Relaxed structures from a DFT study of CH3CH(CH3)OH adsorbed on Mo(110) precovered with 1.7 PhEt per nm²

They can include metastable forms and reference structures, such as a clean host or a free molecule. Learned potentials proposed many of the starting structures, and made any amorphous part.

A slab (C24H30Mo100), relaxed in rev-vdW-DF2 with the first 50 atoms held:
154
Lattice="13.6343 0 0 -4.5448 12.8545 0 0 0 27.5" pbc="T T F"
Mo 0 0 6
Mo 2.727 0 6
Mo 5.454 0 6
Mo 8.181 0 6
Mo 10.907 0 6
Mo -0.909 2.571 6
Mo 1.818 2.571 6
Mo 4.545 2.571 6
Mo 7.272 2.571 6
Mo 9.998 2.571 6
Mo -1.818 5.142 6
Mo 0.909 5.142 6
Mo 3.636 5.142 6
Mo 6.363 5.142 6
Mo 9.089 5.142 6
Mo -2.727 7.713 6
Mo 0 7.713 6
Mo 2.727 7.713 6
Mo 5.454 7.713 6
Mo 8.181 7.713 6
Mo -3.636 10.284 6
Mo -0.909 10.284 6
Mo 1.818 10.284 6
Mo 4.545 10.284 6
Mo 7.272 10.284 6
Mo 0.909 1.286 8.226
Mo 3.636 1.286 8.226
Mo 6.363 1.286 8.226
Mo 9.089 1.286 8.226
Mo 11.816 1.286 8.226
Mo 0 3.856 8.226
Mo 2.727 3.856 8.226
Mo 5.454 3.856 8.226
Mo 8.181 3.856 8.226
Mo 10.907 3.856 8.226
Mo -0.909 6.427 8.226
Mo 1.818 6.427 8.226
Mo 4.545 6.427 8.226
Mo 7.272 6.427 8.226
Mo 9.999 6.427 8.226
Mo -1.818 8.998 8.226
Mo 0.909 8.998 8.226
Mo 3.636 8.998 8.226
Mo 6.363 8.998 8.226
Mo 9.089 8.998 8.226
Mo -2.727 11.569 8.226
Mo 0 11.569 8.226
Mo 2.727 11.569 8.226
Mo 5.454 11.569 8.226
Mo 8.181 11.569 8.226
Mo 5.473 0.007 10.448
Mo -0.896 2.57 10.441
Mo 4.541 2.552 10.449
Mo 6.372 5.142 10.441
Mo 8.188 7.718 10.442
Mo -0.896 10.286 10.435
Mo 4.547 10.273 10.434
Mo 7.262 10.28 10.45
Mo 6.365 12.842 10.439
Mo -0.007 0.02 10.462
Mo 1.827 2.563 10.46
Mo 7.254 2.568 10.461
Mo 9.994 2.571 10.482
Mo -1.809 5.136 10.456
Mo 0.916 5.137 10.451
Mo 3.648 5.135 10.457
Mo 9.086 5.155 10.457
Mo -0.024 7.715 10.463
Mo 2.71 7.731 10.45
Mo 5.469 7.707 10.468
Mo 10.91 7.696 10.454
Mo -3.636 10.284 10.484
Mo 1.82 10.301 10.451
Mo -1.805 12.848 10.468
Mo 3.645 12.843 10.475
Mo 0.933 1.25 12.611
Mo 3.623 1.269 12.576
Mo 6.378 1.277 12.595
Mo 9.106 1.318 12.61
Mo 2.716 3.846 12.598
Mo 0.019 3.857 12.571
Mo 10.942 3.891 12.582
Mo -0.854 6.419 12.607
Mo 1.86 6.385 12.581
Mo 10.019 6.414 12.565
Mo 4.486 6.453 12.599
Mo 3.659 9.001 12.574
Mo 6.372 8.992 12.579
Mo 9.06 8.959 12.576
Mo -2.729 11.524 12.608
Mo 2.752 11.557 12.584
Mo 11.813 1.316 12.708
Mo 8.219 3.837 12.739
Mo 5.441 3.859 12.668
Mo 7.268 6.396 12.684
Mo -1.825 8.984 12.72
Mo 0.955 8.984 12.718
Mo 0.026 11.544 12.664
Mo 8.209 11.538 12.727
Mo 5.488 11.572 12.671
C 12.872 0.354 14.642
C 5.58 5.548 14.576
C 10.452 0.801 14.686
C -0.505 8.328 14.663
C -1.77 10.444 14.688
C 6.571 3.308 14.789
C 5.376 4.116 14.844
H 4.694 6.182 14.832
H 0.248 0.706 14.938
C 11.805 1.33 14.882
C 7.898 3.9 14.92
C 8.021 5.341 14.918
C 6.869 6.182 14.868
C -1.794 8.991 14.892
C 0.758 9.038 14.89
C 0.716 10.484 14.906
C -0.517 11.2 14.862
C 6.728 11.313 14.913
C 8.096 11.78 14.886
C 5.629 12.221 14.863
H 9.629 1.472 14.997
H 10.89 4.038 15.04
H -0.485 7.261 14.959
H 8.975 8.818 15.039
H -2.679 10.983 15.015
H 6.479 2.26 15.119
H 3.262 4.143 15.26
H 8.963 5.762 15.286
H 6.892 7.168 15.336
H 6.55 10.301 15.292
H 1.607 11.005 15.271
H 4.685 11.925 15.327
H -0.564 12.189 15.325
H 8.669 3.318 15.421
H 1.58 8.52 15.39
H 8.854 11.213 15.422
H 4.048 2.576 15.525
H -0.48 2.864 15.479
H 10.922 7.192 15.548
C 4.185 3.665 15.657
C 12.187 2.455 15.828
C -2.704 8.255 15.86
C 11.195 3.59 16.012
C 9.505 8.752 16.017
H 10.287 3.257 16.536
H 9.469 9.743 16.492
H 11.644 4.403 16.603
H 8.923 8.064 16.65
H 12.386 2.005 16.822
H -2.221 8.275 16.859
C 4.331 4.006 17.146
H 4.435 5.092 17.292
H 5.223 3.522 17.572
H 3.452 3.669 17.715

A slab (C24H30Mo100), relaxed in rev-vdW-DF2 with the first 50 atoms held:
154
Lattice="13.6343 0 0 -4.5448 12.8545 0 0 0 27.5" pbc="T T F"
Mo 0 0 6
Mo 2.727 0 6
Mo 5.454 0 6
Mo 8.181 0 6
Mo 10.907 0 6
Mo -0.909 2.571 6
Mo 1.818 2.571 6
Mo 4.545 2.571 6
Mo 7.272 2.571 6
Mo 9.998 2.571 6
Mo -1.818 5.142 6
Mo 0.909 5.142 6
Mo 3.636 5.142 6
Mo 6.363 5.142 6
Mo 9.089 5.142 6
Mo -2.727 7.713 6
Mo 0 7.713 6
Mo 2.727 7.713 6
Mo 5.454 7.713 6
Mo 8.181 7.713 6
Mo -3.636 10.284 6
Mo -0.909 10.284 6
Mo 1.818 10.284 6
Mo 4.545 10.284 6
Mo 7.272 10.284 6
Mo 0.909 1.286 8.226
Mo 3.636 1.286 8.226
Mo 6.363 1.286 8.226
Mo 9.089 1.286 8.226
Mo 11.816 1.286 8.226
Mo 0 3.856 8.226
Mo 2.727 3.856 8.226
Mo 5.454 3.856 8.226
Mo 8.181 3.856 8.226
Mo 10.907 3.856 8.226
Mo -0.909 6.427 8.226
Mo 1.818 6.427 8.226
Mo 4.545 6.427 8.226
Mo 7.272 6.427 8.226
Mo 9.999 6.427 8.226
Mo -1.818 8.998 8.226
Mo 0.909 8.998 8.226
Mo 3.636 8.998 8.226
Mo 6.363 8.998 8.226
Mo 9.089 8.998 8.226
Mo -2.727 11.569 8.226
Mo 0 11.569 8.226
Mo 2.727 11.569 8.226
Mo 5.454 11.569 8.226
Mo 8.181 11.569 8.226
Mo -0.893 2.573 10.448
Mo 4.549 2.566 10.435
Mo 6.372 5.142 10.437
Mo 11.814 5.127 10.447
Mo 0.004 7.705 10.444
Mo 8.195 7.714 10.437
Mo 4.547 10.264 10.45
Mo 6.367 12.846 10.435
Mo -0.006 0.014 10.463
Mo 1.828 2.563 10.464
Mo 7.252 2.576 10.451
Mo 9.996 2.574 10.477
Mo 0.896 5.141 10.461
Mo 3.633 5.144 10.476
Mo 9.086 5.152 10.461
Mo -2.714 7.699 10.471
Mo 2.718 7.732 10.452
Mo 5.471 7.708 10.47
Mo -0.9 10.272 10.463
Mo 1.829 10.292 10.45
Mo 7.257 10.282 10.461
Mo 9.978 10.294 10.455
Mo -1.811 12.849 10.451
Mo 3.646 12.843 10.462
Mo 0.916 12.853 10.461
Mo 0.938 1.257 12.596
Mo 3.647 1.278 12.585
Mo 6.374 1.268 12.59
Mo 9.066 1.3 12.581
Mo 0.021 3.842 12.574
Mo 2.737 3.82 12.579
Mo 10.931 3.866 12.571
Mo 4.519 6.443 12.577
Mo 10.013 6.412 12.585
Mo -1.861 9.038 12.603
Mo 3.65 8.996 12.585
Mo 6.393 8.989 12.586
Mo 9.101 8.979 12.573
Mo -2.684 11.56 12.594
Mo -0.004 11.578 12.595
Mo 2.723 11.568 12.577
Mo 11.834 1.265 12.686
Mo 5.478 3.853 12.693
Mo -0.887 6.43 12.689
Mo 7.28 6.408 12.687
Mo 0.903 8.988 12.688
Mo 8.217 11.541 12.743
Mo 5.474 11.562 12.68
Mo 8.217 3.834 12.754
Mo 1.855 6.4 12.751
C 10.273 0.554 14.581
C 5.629 5.572 14.586
C -0.657 8.247 14.588
C 12.71 0.306 14.844
H 9.39 1.186 14.837
H 4.742 6.198 14.84
C 1.785 8.036 14.819
H -1.546 8.872 14.849
C 11.57 1.191 14.863
C 6.666 3.355 14.853
C 7.987 3.96 14.945
C 5.456 4.138 14.871
C 8.083 5.408 14.897
C 0.341 6.002 14.907
C 6.911 6.226 14.87
C 1.667 6.587 14.937
C -0.83 6.82 14.875
C 0.632 8.906 14.861
C 6.693 11.148 14.895
C 8.027 11.715 14.936
C 5.533 11.982 14.864
H 0.036 0.724 15.179
H 6.586 2.311 15.188
H 10.952 3.231 15.21
H 3.329 4.057 15.213
H 9.019 5.856 15.249
H 2.741 8.468 15.154
H 6.581 10.115 15.244
H 0.247 4.968 15.258
H -1.753 6.465 15.339
H 6.927 7.212 15.338
H -0.094 10.877 15.324
H 4.606 11.645 15.333
H 2.462 6.039 15.445
H 8.83 11.141 15.403
H 8.778 3.405 15.453
H 4.192 2.561 15.579
H -0.985 2.892 15.578
H 1.646 10.658 15.566
C 11.63 2.474 15.663
C 4.263 3.66 15.668
C 0.667 10.162 15.701
C 11.261 2.274 17.14
C 4.332 4.073 17.145
H 10.237 1.883 17.244
C 0.414 9.879 17.188
H 4.375 5.168 17.251
H -0.576 9.421 17.339
H 11.943 1.553 17.616
H 5.232 3.657 17.623
H 1.169 9.185 17.589
H 11.321 3.223 17.693
H 3.451 3.711 17.696
H 0.453 10.807 17.778

A slab (C24H30Mo100), relaxed in rev-vdW-DF2 with the first 50 atoms held:
154
Lattice="13.6343 0 0 -4.5448 12.8545 0 0 0 27.5" pbc="T T F"
Mo 0 0 6
Mo 2.727 0 6
Mo 5.454 0 6
Mo 8.181 0 6
Mo 10.907 0 6
Mo -0.909 2.571 6
Mo 1.818 2.571 6
Mo 4.545 2.571 6
Mo 7.272 2.571 6
Mo 9.998 2.571 6
Mo -1.818 5.142 6
Mo 0.909 5.142 6
Mo 3.636 5.142 6
Mo 6.363 5.142 6
Mo 9.089 5.142 6
Mo -2.727 7.713 6
Mo 0 7.713 6
Mo 2.727 7.713 6
Mo 5.454 7.713 6
Mo 8.181 7.713 6
Mo -3.636 10.284 6
Mo -0.909 10.284 6
Mo 1.818 10.284 6
Mo 4.545 10.284 6
Mo 7.272 10.284 6
Mo 0.909 1.286 8.226
Mo 3.636 1.286 8.226
Mo 6.363 1.286 8.226
Mo 9.089 1.286 8.226
Mo 11.816 1.286 8.226
Mo 0 3.856 8.226
Mo 2.727 3.856 8.226
Mo 5.454 3.856 8.226
Mo 8.181 3.856 8.226
Mo 10.907 3.856 8.226
Mo -0.909 6.427 8.226
Mo 1.818 6.427 8.226
Mo 4.545 6.427 8.226
Mo 7.272 6.427 8.226
Mo 9.999 6.427 8.226
Mo -1.818 8.998 8.226
Mo 0.909 8.998 8.226
Mo 3.636 8.998 8.226
Mo 6.363 8.998 8.226
Mo 9.089 8.998 8.226
Mo -2.727 11.569 8.226
Mo 0 11.569 8.226
Mo 2.727 11.569 8.226
Mo 5.454 11.569 8.226
Mo 8.181 11.569 8.226
Mo 5.465 0.005 10.439
Mo -0.897 2.577 10.448
Mo 3.649 5.12 10.449
Mo 6.357 5.151 10.44
Mo 8.183 7.723 10.441
Mo 10.906 7.702 10.45
Mo -0.899 10.283 10.438
Mo 1.817 10.296 10.444
Mo 4.545 10.275 10.438
Mo 6.366 12.841 10.441
Mo -0.007 0.02 10.461
Mo 1.82 2.568 10.47
Mo 4.535 2.558 10.46
Mo 7.255 2.582 10.46
Mo 10.01 2.561 10.455
Mo -1.814 5.139 10.458
Mo 0.916 5.141 10.453
Mo 9.083 5.146 10.463
Mo -0.025 7.719 10.453
Mo 2.733 7.715 10.47
Mo 5.474 7.71 10.459
Mo 7.253 10.284 10.463
Mo 9.995 10.288 10.486
Mo 3.644 12.845 10.472
Mo -1.812 12.852 10.469
Mo 0.921 1.267 12.619
Mo 3.621 1.274 12.578
Mo 6.354 1.258 12.593
Mo 9.06 1.333 12.587
Mo 8.21 3.815 12.595
Mo 0.008 3.866 12.576
Mo 2.712 3.86 12.608
Mo 10.911 3.887 12.599
Mo -0.873 6.422 12.601
Mo 1.823 6.408 12.554
Mo 10.01 6.423 12.564
Mo 3.641 9.017 12.561
Mo 6.352 8.996 12.579
Mo 9.074 8.959 12.575
Mo -2.74 11.54 12.613
Mo 2.741 11.543 12.574
Mo 11.803 1.318 12.689
Mo 5.456 3.851 12.707
Mo 4.526 6.441 12.747
Mo 7.258 6.422 12.676
Mo -1.821 8.992 12.724
Mo 0.937 8.989 12.735
Mo 0.016 11.541 12.656
Mo 8.211 11.541 12.734
Mo 5.476 11.583 12.694
C 10.334 0.652 14.598
C 6.952 4.518 14.602
C 12.782 0.389 14.667
C 4.513 4.854 14.732
C -0.508 8.36 14.696
C -1.775 10.475 14.691
C 11.641 1.292 14.847
H 6.204 1.004 14.884
H 9.459 1.288 14.861
C 5.631 3.917 14.869
H 7.815 3.868 14.871
C 7.181 5.945 14.869
C 4.699 6.293 14.925
C 6.05 6.811 14.926
C -1.797 9.024 14.904
C 0.754 9.075 14.905
C 0.712 10.523 14.903
C -0.524 11.236 14.859
C 6.752 11.249 14.938
C 8.085 11.802 14.9
C 5.595 12.079 14.879
H 0.122 0.8 14.995
H 10.697 4.067 14.982
H -0.488 7.297 14.998
H 8.967 8.897 15.037
H -2.685 11.017 15.007
H 3.536 4.467 15.064
H 8.125 6.259 15.321
H 6.192 7.833 15.289
H 6.646 10.229 15.322
H 1.603 11.047 15.265
H 4.667 11.742 15.348
H -0.575 12.227 15.316
H 3.915 6.866 15.425
H 1.577 8.566 15.412
H 8.879 11.278 15.426
H 10.88 7.231 15.531
H -0.82 2.869 15.677
C 6.384 1.615 15.802
H 7.442 1.913 15.81
H 4.395 2.44 15.781
C 11.83 2.401 15.867
C 5.436 2.801 15.879
C 10.764 3.484 15.928
C -2.725 8.289 15.857
C 9.494 8.813 16.015
H 9.761 3.077 16.132
H 9.477 9.8 16.497
H 6.22 0.927 16.647
H 8.897 8.133 16.642
H 11 4.213 16.719
H 11.9 1.927 16.868
H 5.515 3.247 16.893
H -2.246 8.288 16.858

A slab (C24H30Mo100), relaxed in rev-vdW-DF2 with the first 50 atoms held:
154
Lattice="13.6343 0 0 -4.5448 12.8545 0 0 0 27.5" pbc="T T F"
Mo 0 0 6
Mo 2.727 0 6
Mo 5.454 0 6
Mo 8.181 0 6
Mo 10.907 0 6
Mo -0.909 2.571 6
Mo 1.818 2.571 6
Mo 4.545 2.571 6
Mo 7.272 2.571 6
Mo 9.998 2.571 6
Mo -1.818 5.142 6
Mo 0.909 5.142 6
Mo 3.636 5.142 6
Mo 6.363 5.142 6
Mo 9.089 5.142 6
Mo -2.727 7.713 6
Mo 0 7.713 6
Mo 2.727 7.713 6
Mo 5.454 7.713 6
Mo 8.181 7.713 6
Mo -3.636 10.284 6
Mo -0.909 10.284 6
Mo 1.818 10.284 6
Mo 4.545 10.284 6
Mo 7.272 10.284 6
Mo 0.909 1.286 8.226
Mo 3.636 1.286 8.226
Mo 6.363 1.286 8.226
Mo 9.089 1.286 8.226
Mo 11.816 1.286 8.226
Mo 0 3.856 8.226
Mo 2.727 3.856 8.226
Mo 5.454 3.856 8.226
Mo 8.181 3.856 8.226
Mo 10.907 3.856 8.226
Mo -0.909 6.427 8.226
Mo 1.818 6.427 8.226
Mo 4.545 6.427 8.226
Mo 7.272 6.427 8.226
Mo 9.999 6.427 8.226
Mo -1.818 8.998 8.226
Mo 0.909 8.998 8.226
Mo 3.636 8.998 8.226
Mo 6.363 8.998 8.226
Mo 9.089 8.998 8.226
Mo -2.727 11.569 8.226
Mo 0 11.569 8.226
Mo 2.727 11.569 8.226
Mo 5.454 11.569 8.226
Mo 8.181 11.569 8.226
Mo 5.458 0.01 10.437
Mo 0.911 5.143 10.448
Mo 3.652 5.123 10.446
Mo 6.362 5.145 10.44
Mo -0.025 7.718 10.448
Mo 8.188 7.721 10.435
Mo -0.905 10.285 10.44
Mo 4.543 10.283 10.437
Mo 6.361 12.852 10.44
Mo 13.619 0.014 10.459
Mo -0.908 2.569 10.453
Mo 1.818 2.571 10.466
Mo 4.54 2.564 10.454
Mo 7.269 2.574 10.471
Mo 10.019 2.563 10.463
Mo -1.817 5.141 10.467
Mo 9.081 5.145 10.461
Mo 2.732 7.718 10.468
Mo 5.475 7.709 10.453
Mo 10.901 7.707 10.452
Mo -3.632 10.284 10.471
Mo 1.806 10.302 10.454
Mo 7.256 10.284 10.465
Mo -1.81 12.848 10.463
Mo 3.641 12.841 10.465
Mo 0.956 1.301 12.578
Mo 3.628 1.292 12.581
Mo 6.34 1.27 12.583
Mo 9.079 1.298 12.638
Mo 8.216 3.824 12.603
Mo 0.015 3.861 12.583
Mo 2.715 3.878 12.594
Mo 10.908 3.907 12.586
Mo -0.881 6.428 12.593
Mo 1.811 6.412 12.556
Mo 10.007 6.426 12.574
Mo 3.637 8.999 12.556
Mo 6.343 8.964 12.557
Mo 9.081 8.974 12.58
Mo 2.701 11.539 12.556
Mo -2.768 11.593 12.608
Mo 8.198 11.575 12.64
Mo 11.818 1.299 12.744
Mo 5.457 3.869 12.72
Mo 4.52 6.439 12.738
Mo 7.266 6.427 12.67
Mo -1.813 9.006 12.714
Mo 0.93 8.976 12.736
Mo 5.44 11.544 12.708
Mo 0 11.558 12.676
C 6.963 4.567 14.613
C -1.656 10.636 14.617
C -0.524 8.448 14.729
C 7.77 12.733 14.74
C 9.446 0.059 14.772
C 10.272 1.264 14.761
C 4.527 4.921 14.752
C 6.945 11.524 14.763
H 6.221 1.089 14.908
H 7.826 3.916 14.884
C 5.638 3.977 14.883
C 7.203 5.994 14.865
C 4.721 6.36 14.915
C 6.078 6.872 14.89
H 8.936 8.835 14.915
C 0.773 9.102 14.912
C -1.778 9.189 14.877
C 0.811 10.55 14.902
H -2.552 11.237 14.893
C -0.384 11.328 14.871
C 5.519 11.625 14.926
C 11.711 1.19 14.952
H 8.418 0.148 15.127
H 9.799 2.185 15.113
H 11.783 4.042 15.088
H 3.55 4.543 15.089
H -0.562 7.397 15.061
H 7.403 10.6 15.12
H 8.792 12.641 15.123
H 6.226 7.901 15.241
H 8.146 6.307 15.319
H 1.734 11.024 15.256
H -0.397 12.319 15.33
H 3.945 6.943 15.416
H 1.575 8.555 15.413
H 4.97 10.814 15.406
H -0.153 2.198 15.604
C 6.381 1.688 15.839
H 4.39 2.509 15.794
H 10.869 7.52 15.761
H 7.435 1.997 15.872
C 12.423 2.123 15.918
C 5.43 2.87 15.9
C -2.752 8.619 15.89
C 9.459 9.147 15.852
H 9.418 10.244 15.917
C 11.832 3.518 16.066
H 10.818 3.502 16.494
H 6.203 0.995 16.677
H -1.172 4.137 16.722
H 8.863 8.735 16.682
H 12.431 1.634 16.914
H 5.5 3.322 16.912
H -2.338 8.808 16.903

A slab (C27H38Mo100O), relaxed in rev-vdW-DF2 with the first 50 atoms held:
166
Lattice="13.6343 0 0 -4.5448 12.8545 0 0 0 25" pbc="T T F"
Mo 0 0 6
Mo 2.727 0 6
Mo 5.454 0 6
Mo 8.181 0 6
Mo 10.907 0 6
Mo -0.909 2.571 6
Mo 1.818 2.571 6
Mo 4.545 2.571 6
Mo 7.272 2.571 6
Mo 9.998 2.571 6
Mo -1.818 5.142 6
Mo 0.909 5.142 6
Mo 3.636 5.142 6
Mo 6.363 5.142 6
Mo 9.089 5.142 6
Mo -2.727 7.713 6
Mo 0 7.713 6
Mo 2.727 7.713 6
Mo 5.454 7.713 6
Mo 8.181 7.713 6
Mo -3.636 10.284 6
Mo -0.909 10.284 6
Mo 1.818 10.284 6
Mo 4.545 10.284 6
Mo 7.272 10.284 6
Mo 0.909 1.286 8.226
Mo 3.636 1.286 8.226
Mo 6.363 1.286 8.226
Mo 9.089 1.286 8.226
Mo 11.816 1.286 8.226
Mo 0 3.856 8.226
Mo 2.727 3.856 8.226
Mo 5.454 3.856 8.226
Mo 8.181 3.856 8.226
Mo 10.907 3.856 8.226
Mo -0.909 6.427 8.226
Mo 1.818 6.427 8.226
Mo 4.545 6.427 8.226
Mo 7.272 6.427 8.226
Mo 9.999 6.427 8.226
Mo -1.818 8.998 8.226
Mo 0.909 8.998 8.226
Mo 3.636 8.998 8.226
Mo 6.363 8.998 8.226
Mo 9.089 8.998 8.226
Mo -2.727 11.569 8.226
Mo 0 11.569 8.226
Mo 2.727 11.569 8.226
Mo 5.454 11.569 8.226
Mo 8.181 11.569 8.226
Mo -0.908 2.568 10.437
Mo 0.918 5.149 10.432
Mo 9.081 5.144 10.435
Mo -2.73 7.719 10.432
Mo 2.728 7.715 10.435
Mo 8.193 7.69 10.445
Mo -3.609 10.278 10.447
Mo -0.901 10.276 10.44
Mo 4.546 10.292 10.442
Mo 0.897 12.849 10.44
Mo 6.355 12.842 10.444
Mo 2.702 0.008 10.473
Mo 8.176 0.005 10.461
Mo 13.611 0.003 10.454
Mo 1.812 2.587 10.461
Mo 4.556 2.568 10.453
Mo 7.26 2.592 10.456
Mo 10.007 2.564 10.461
Mo -1.812 5.141 10.467
Mo 3.636 5.136 10.483
Mo 6.354 5.154 10.464
Mo 0.001 7.707 10.474
Mo 5.446 7.731 10.462
Mo 1.827 10.277 10.463
Mo 7.296 10.269 10.482
Mo 3.665 1.248 12.589
Mo 6.345 1.261 12.591
Mo 9.058 1.279 12.582
Mo 2.745 3.792 12.557
Mo 8.185 3.837 12.569
Mo 10.851 3.842 12.581
Mo -0.917 6.398 12.557
Mo 4.583 6.434 12.635
Mo 7.284 6.459 12.588
Mo 0.908 9.019 12.646
Mo 6.375 9.043 12.55
Mo -2.721 11.56 12.572
Mo 0.018 11.572 12.588
Mo 2.709 11.617 12.57
Mo 5.442 11.596 12.583
Mo 8.186 11.59 12.566
Mo 11.823 1.292 12.705
Mo -0.007 3.843 12.66
Mo 5.463 3.855 12.7
Mo 1.823 6.418 12.696
Mo 10.011 6.423 12.678
Mo -1.846 8.992 12.699
Mo 3.639 9.029 12.718
Mo 9.064 9.009 12.743
Mo 0.93 1.276 12.753
C 12.007 2.998 14.634
C -2.133 7.172 14.654
C 9.036 7.377 14.718
C 13.113 0.797 14.846
C 0.849 2.866 14.79
C -0.345 3.673 14.838
C 3.437 6.45 14.764
C 4.215 7.686 14.753
C 1.346 7.776 14.77
C 2.133 9.006 14.751
C -3.183 9.412 14.849
C 0.812 1.402 14.921
C 11.904 1.571 14.896
H 5.098 2.625 14.856
H 11.105 3.586 14.9
H -1.265 6.55 14.937
C 2.004 6.502 14.911
C 10.206 6.538 14.858
C -1.991 8.611 14.879
C 9.107 8.841 14.901
C 3.572 8.976 14.924
O 5.353 3.574 15.006
H 8.078 6.929 15.032
H 1.785 3.333 15.133
H 3.928 5.536 15.112
H 5.247 7.627 15.113
H 1.644 9.917 15.114
H 0.339 7.84 15.176
H -3.095 10.443 15.212
H 8.506 12.609 15.184
H 7.416 3.568 15.289
H 11.004 1.152 15.351
H -0.325 4.629 15.365
H 10.127 5.576 15.367
H 1.494 5.691 15.432
H -1.123 9.013 15.406
H 2.851 1.152 15.547
H 7.082 9.083 15.533
H 5.267 10.182 15.469
H 8.032 10.561 15.627
H 3.713 11.003 15.589
H -2.639 12.526 15.585
C 1.853 0.751 15.812
H 6.398 5.79 15.828
C 8.078 9.473 15.813
C 4.218 10.039 15.785
C 6.503 3.642 15.918
H 6.509 1.515 16.324
C 6.446 4.997 16.591
C 6.451 2.468 16.875
H 5.56 5.08 17.239
H 7.348 5.157 17.2
C 1.572 0.966 17.305
C 8.348 9.199 17.298
C 4.158 9.7 17.28
H 5.521 2.485 17.466
H 8.367 8.117 17.501
H 4.694 8.762 17.493
H 0.598 0.538 17.588
H 1.548 2.039 17.55
H 7.304 2.51 17.569
H 3.116 9.574 17.613
H 9.322 9.613 17.603
H 2.347 0.49 17.925
H 7.57 9.652 17.932
H 4.615 10.499 17.884

A slab (C27H38Mo100O), relaxed in rev-vdW-DF2 with the first 50 atoms held:
166
Lattice="13.6343 0 0 -4.5448 12.8545 0 0 0 25" pbc="T T F"
Mo 0 0 6
Mo 2.727 0 6
Mo 5.454 0 6
Mo 8.181 0 6
Mo 10.907 0 6
Mo -0.909 2.571 6
Mo 1.818 2.571 6
Mo 4.545 2.571 6
Mo 7.272 2.571 6
Mo 9.998 2.571 6
Mo -1.818 5.142 6
Mo 0.909 5.142 6
Mo 3.636 5.142 6
Mo 6.363 5.142 6
Mo 9.089 5.142 6
Mo -2.727 7.713 6
Mo 0 7.713 6
Mo 2.727 7.713 6
Mo 5.454 7.713 6
Mo 8.181 7.713 6
Mo -3.636 10.284 6
Mo -0.909 10.284 6
Mo 1.818 10.284 6
Mo 4.545 10.284 6
Mo 7.272 10.284 6
Mo 0.909 1.286 8.226
Mo 3.636 1.286 8.226
Mo 6.363 1.286 8.226
Mo 9.089 1.286 8.226
Mo 11.816 1.286 8.226
Mo 0 3.856 8.226
Mo 2.727 3.856 8.226
Mo 5.454 3.856 8.226
Mo 8.181 3.856 8.226
Mo 10.907 3.856 8.226
Mo -0.909 6.427 8.226
Mo 1.818 6.427 8.226
Mo 4.545 6.427 8.226
Mo 7.272 6.427 8.226
Mo 9.999 6.427 8.226
Mo -1.818 8.998 8.226
Mo 0.909 8.998 8.226
Mo 3.636 8.998 8.226
Mo 6.363 8.998 8.226
Mo 9.089 8.998 8.226
Mo -2.727 11.569 8.226
Mo 0 11.569 8.226
Mo 2.727 11.569 8.226
Mo 5.454 11.569 8.226
Mo 8.181 11.569 8.226
Mo 5.451 0.008 10.443
Mo 10.906 -0.001 10.44
Mo 7.28 2.565 10.436
Mo 12.719 2.562 10.438
Mo 0.912 5.131 10.436
Mo 6.376 5.12 10.449
Mo 9.083 5.144 10.433
Mo -2.73 7.722 10.436
Mo 2.737 7.728 10.446
Mo 8.202 7.705 10.444
Mo 4.54 10.278 10.44
Mo 13.627 0.013 10.472
Mo 1.799 2.57 10.457
Mo 4.532 2.59 10.474
Mo 10.004 2.572 10.478
Mo -1.813 5.139 10.473
Mo 3.624 5.168 10.457
Mo 0.01 7.702 10.47
Mo 5.478 7.693 10.481
Mo -0.916 10.277 10.451
Mo 1.794 10.298 10.472
Mo 7.251 10.288 10.465
Mo 9.981 10.289 10.457
Mo -1.798 12.838 10.452
Mo 3.643 12.845 10.466
Mo 0.965 1.278 12.557
Mo 3.668 1.272 12.567
Mo 6.375 1.285 12.582
Mo 9.072 1.282 12.646
Mo 5.472 3.851 12.571
Mo 10.937 3.874 12.56
Mo 4.529 6.412 12.578
Mo -0.912 6.48 12.586
Mo -1.817 8.984 12.569
Mo 0.892 9.021 12.586
Mo 3.615 9.004 12.565
Mo 6.335 8.978 12.556
Mo 9.064 8.991 12.585
Mo -2.722 11.551 12.569
Mo 2.679 11.592 12.55
Mo 11.824 1.283 12.711
Mo 2.751 3.839 12.74
Mo 0.021 3.863 12.671
Mo 8.177 3.886 12.702
Mo 1.809 6.438 12.721
Mo 7.253 6.449 12.745
Mo 10.001 6.421 12.685
Mo 8.192 11.544 12.655
Mo -0.023 11.581 12.723
Mo 5.427 11.555 12.718
C 0.333 5.742 14.617
C 9.787 4.756 14.65
C 2.767 5.398 14.735
C 8.781 7.015 14.743
C 9.482 0.119 14.752
C 10.374 1.275 14.773
C 7.325 5.005 14.845
C 6.873 11.451 14.781
C 7.771 12.599 14.794
C 11.795 1.082 14.927
C 1.235 3.438 14.885
C 2.589 3.956 14.91
C 8.476 4.144 14.878
H 10.663 4.141 14.928
C 0.102 4.309 14.861
C 9.958 6.187 14.865
C 1.655 6.334 14.887
H -0.522 6.394 14.896
C 7.422 6.463 14.907
H 1.053 9.225 14.941
C 5.441 11.627 14.93
O 0.174 11.752 15.036
H 0.892 12.427 14.954
H 8.454 0.278 15.098
H 3.744 5.781 15.066
H 8.89 8.067 15.061
H 7.279 10.498 15.133
H 8.795 12.436 15.144
H 9.973 2.202 15.175
H 1.092 2.41 15.238
H 6.377 4.577 15.2
H -2.531 11.494 15.295
H 3.014 0.972 15.395
H 8.386 3.193 15.408
H 3.368 3.385 15.419
H -0.819 3.999 15.361
H 10.844 6.572 15.372
H 4.864 9.622 15.445
H 12.383 1.835 15.453
H 6.517 8.291 15.539
H 3.555 10.8 15.502
H 5.438 6.903 15.621
C 6.478 7.22 15.814
H 2.895 7.809 15.8
C 4.624 10.655 15.752
C 1.859 7.436 15.91
H -0.155 8.302 15.888
C 0.901 8.612 15.859
H -1.647 10.12 16.006
C -1.894 11.182 16.144
C -0.649 12.039 16.214
C 3.585 0.669 16.292
H 4.506 1.272 16.338
H 1.078 9.3 16.702
H 1.801 6.974 16.918
H -2.476 11.294 17.071
H -0.039 11.733 17.084
H 2.981 0.888 17.187
C 6.813 7.053 17.302
C 4.84 10.82 17.262
H 7.836 7.397 17.516
H 5.893 10.639 17.531
H 6.747 5.996 17.602
H 4.581 11.84 17.588
H 4.217 10.11 17.828
H 6.119 7.631 17.931
